Relaxed structures from a DFT study of the gas-phase ligand exchange Nb((CH3)3CN)(N(CH3)2)3 + SiH2Cl2 → Nb((CH3)3CN)(N(CH3)2)2Cl + SiH2ClN(CH3)2

They can include metastable forms and fragments. Learned potentials proposed many of the starting structures.

The products' complex (10 C, 2 Cl, 29 H, 4 N, 1 Nb and 1 Si atoms, singlet), relaxed in ωB97X-D3(BJ):
47
pbc="F F F"
Nb 0.133 0.699 0.513
C -1.1 0.988 -3.248
H -1.049 0.95 -4.347
H -1.181 2.042 -2.941
H -2.01 0.456 -2.926
C 0.148 0.343 -2.632
C 0.244 -1.129 -3.055
H -0.652 -1.685 -2.74
H 1.121 -1.615 -2.602
H 0.332 -1.206 -4.15
C 1.406 1.113 -3.054
H 1.35 2.156 -2.708
H 1.513 1.108 -4.15
H 2.306 0.657 -2.615
N 0.036 0.41 -1.187
C -1.154 -0.906 2.689
H -2.055 -0.278 2.761
H -0.348 -0.411 3.253
H -1.35 -1.87 3.189
N -0.772 -1.11 1.287
C -1.941 -1.595 0.546
H -1.677 -1.752 -0.506
H -2.299 -2.552 0.968
H -2.763 -0.862 0.596
C 2.863 -0.753 0.074
H 2.453 -1.094 -0.883
H 3.219 0.282 -0.033
H 3.701 -1.41 0.345
N 1.809 -0.797 1.114
C 2.447 -0.589 2.433
H 1.693 -0.55 3.231
H 3.14 -1.417 2.653
H 2.996 0.363 2.428
C -1.462 2.415 2.223
H -1.355 3.513 2.157
H -0.62 2.055 2.839
H -2.399 2.184 2.763
N -1.438 1.814 0.899
C -2.551 2.238 0.075
H -3.518 1.985 0.549
H -2.534 3.333 -0.081
H -2.504 1.747 -0.904
Cl 1.771 2.375 0.982
Si 0.804 -2.317 1.093
H 0.317 -2.684 -0.25
H 0.421 -2.929 2.389
Cl 2.508 -3.715 0.961

An intermediate (10 C, 2 Cl, 29 H, 4 N, 1 Nb and 1 Si atoms, singlet), relaxed in ωB97X-D3(BJ):
47
pbc="F F F"
Nb -0.405 0.002 0.562
C 2.023 1.609 -2.098
H 2.396 2.025 -3.047
H 2.735 0.842 -1.758
H 2.005 2.417 -1.351
C 0.622 1.007 -2.284
C -0.358 2.085 -2.773
H -0.406 2.92 -2.059
H -1.369 1.661 -2.871
H -0.046 2.479 -3.753
C 0.679 -0.143 -3.302
H 1.324 -0.956 -2.937
H 1.081 0.213 -4.264
H -0.326 -0.552 -3.483
N 0.142 0.511 -1.012
C -2.952 -1.521 1.141
H -3.957 -1.252 0.765
H -2.795 -0.993 2.09
H -2.943 -2.604 1.362
N -1.93 -1.18 0.159
C -2.223 -1.786 -1.13
H -1.445 -1.531 -1.858
H -2.267 -2.887 -1.039
H -3.199 -1.443 -1.52
C 1.94 -1.914 -0.085
H 1.161 -2.463 -0.632
H 2.415 -1.203 -0.775
H 2.704 -2.638 0.255
N 1.355 -1.208 1.062
C 2.371 -0.317 1.648
H 1.966 0.193 2.532
H 3.258 -0.897 1.961
H 2.692 0.442 0.915
C -0.267 3.042 1.006
H -1.092 3.689 0.649
H 0.456 2.923 0.191
H 0.237 3.575 1.835
N -0.759 1.748 1.45
C -1.679 1.903 2.566
H -1.16 2.267 3.473
H -2.477 2.628 2.317
H -2.171 0.955 2.824
Cl -0.359 -0.984 3.239
Si 0.752 -2.587 2.328
H 2.171 -2.803 2.706
H 0.07 -3.263 1.205
Cl 0.029 -4.008 3.793
